Relaxed crystal structures

Sc6MnBi2 (P-62m), relaxed in r2SCAN:
{"group": "P-62m", "cell": {"a": 7.688, "c": 4.182}, "sites": [["Sc", "3f", 0.3941, 0, 0], ["Sc", "3g", 0.7669, 0, 0.5], ["Mn", "1a", 0, 0, 0], ["Bi", "2d", "1/3", "2/3", 0.5]]}

MnRhAs (P-62m), relaxed in r2SCAN:
{"group": "P-62m", "cell": {"a": 6.472, "c": 3.723}, "sites": [["Mn", "3f", 0.5897, 0, 0], ["Rh", "3g", 0.2535, 0, 0.5], ["As", "1a", 0, 0, 0], ["As", "2d", "1/3", "2/3", 0.5]]}

MnIrGe (P-62m), relaxed in r2SCAN:
{"group": "P-62m", "cell": {"a": 6.49, "c": 3.705}, "sites": [["Mn", "3f", 0.5889, 0, 0], ["Ir", "3g", 0.2571, 0, 0.5], ["Ge", "1a", 0, 0, 0], ["Ge", "2d", "1/3", "2/3", 0.5]]}

MnIrSi (P-62m), relaxed in r2SCAN:
{"group": "P-62m", "cell": {"a": 6.344, "c": 3.625}, "sites": [["Mn", "3f", 0.5905, 0, 0], ["Ir", "3g", 0.2591, 0, 0.5], ["Si", "1a", 0, 0, 0], ["Si", "2d", "1/3", "2/3", 0.5]]}

Mn3Ir3Ge2B (P-62m), relaxed in r2SCAN:
{"group": "P-62m", "cell": {"a": 6.588, "c": 3.217}, "sites": [["Mn", "3f", 0.6097, 0, 0], ["Ir", "3g", 0.2418, 0, 0.5], ["B", "1a", 0, 0, 0], ["Ge", "2d", "1/3", "2/3", 0.5]]}

Mn3Ir3Ga2B (P-62m), relaxed in r2SCAN:
{"group": "P-62m", "cell": {"a": 6.75, "c": 3.007}, "sites": [["Mn", "3f", 0.6093, 0, 0], ["Ir", "3g", 0.2432, 0, 0.5], ["B", "1a", 0, 0, 0], ["Ga", "2d", "1/3", "2/3", 0.5]]}

Mn3Ir3BeGe2 (P-62m), relaxed in r2SCAN:
{"group": "P-62m", "cell": {"a": 6.625, "c": 3.246}, "sites": [["Mn", "3f", 0.614, 0, 0], ["Ir", "3g", 0.2523, 0, 0.5], ["Be", "1a", 0, 0, 0], ["Ge", "2d", "1/3", "2/3", 0.5]]}

Mn3Ir3Ge2B (P-62m), relaxed in r2SCAN:
{"group": "P-62m", "cell": {"a": 6.923, "c": 2.848}, "sites": [["Ir", "3f", 0.6074, 0, 0], ["Mn", "3g", 0.2389, 0, 0.5], ["B", "1a", 0, 0, 0], ["Ge", "2d", "1/3", "2/3", 0.5]]}

Mn3Ir3Ge2B (P-6), relaxed in r2SCAN:
{"group": "P-6", "cell": {"a": 6.244, "c": 3.715}, "sites": [["Mn", "3j", 0.565, 0.9693, 0], ["Ir", "3k", 0.256, 0.9671, 0.5], ["Ge", "1a", 0, 0, 0], ["B", "1d", "1/3", "2/3", 0.5], ["Ge", "1f", "2/3", "1/3", 0.5]]}
